Relaxed point defects in GaSiO3 (I41/a)

Each is one defect in a periodic cell, named by the atoms that it adds and removes. Nearby atoms may have rearranged, and its site needn't be the most stable one. Unless it was free, the lattice is the bulk crystal's, which may come from another functional.

One O vacancy (Ga16O47Si16), relaxed in r2SCAN:
79
Lattice="6.816 6.816 -6.7766 13.632 13.632 0 0 -13.632 13.5531" pbc="T T T"
O 15.847 14.337 -5.093
Ga 12.845 11.624 -5.012
O 10.158 8.835 -4.931
O 4.922 4.535 -3.749
O 14.562 11.922 -3.742
Si 5.303 4.82 -2.177
Si 12.85 8.302 -2.186
O 6.898 5.126 -2.066
Si 14.532 12.044 -2.099
O 12.96 12.159 -1.715
O 17.969 14.563 -1.65
Ga 16.197 14.838 -1.698
O 9.352 5.891 -1.556
O 12.057 7.075 -1.588
O 12.199 9.664 -1.605
O 15.323 13.315 -1.593
O 15.162 10.717 -1.416
O 5.016 3.471 -1.311
Si 5.51 1.917 -1.185
Si 8.211 4.839 -1.16
Si 11.781 11.172 -1.208
O 5.935 1.571 0.355
O 7.836 5.017 0.426
O 15.583 8.926 0.445
O 11.701 11.241 0.435
Si 11.9 4.524 1.243
O 13.187 5.508 1.485
O 4.411 -0.793 1.711
Ga 4.767 0.973 1.69
Ga 7.747 1.785 1.697
Ga 12.351 9.768 1.74
Ga 8.951 5.728 1.751
Ga 15.079 10.413 1.751
O 10.606 5.115 1.945
O 6.828 -1.779 2.102
Si 5.223 -2.079 2.208
O 6.035 1.488 2.95
O 15.637 8.872 3.008
O 14.53 5.428 3.73
O 4.857 -2.414 3.775
O 13.619 8.505 4.643
Si 15.233 8.74 4.583
O 10.166 2.033 4.93
Ga 8.136 -2.884 5.035
O 7.606 1.409 4.968
Ga 12.762 4.966 4.992
Ga 5.482 -3.979 5.115
Ga 4.3 -1.226 5.105
Ga 11.613 1.013 5.117
Ga 15.749 5.767 5.109
O 16.033 7.539 5.274
O 1.925 -3.497 5.353
Si 8.759 2.354 5.599
O 8.854 -4.326 6.336
O 4.862 -2.458 6.4
O 14.532 5.135 6.374
O 12.741 1.577 6.491
Si 14.945 4.819 7.929
Si 8.81 -4.266 7.98
Si 12.184 1.854 8.01
O 15.383 3.254 8.047
O 11.672 3.413 8.11
O 8.599 -2.692 8.343
O 2.503 -7.832 8.375
O 5.156 -6.372 8.39
O 11.041 0.79 8.36
Ga 4.305 -7.934 8.463
O 7.567 -5.171 8.491
Ga 9.208 0.7 8.454
O 5.406 -3.753 8.621
Si 7.881 -1.334 8.87
Si 6.032 -5.193 9.011
O 13.45 1.722 9.036
Si 15.064 1.975 9.002
O 15.554 2.356 10.525
O 6.103 -5.331 10.646
O 10.388 -2.051 11.693
O 4.443 -7.575 11.912
Ga 7.773 -4.984 11.972
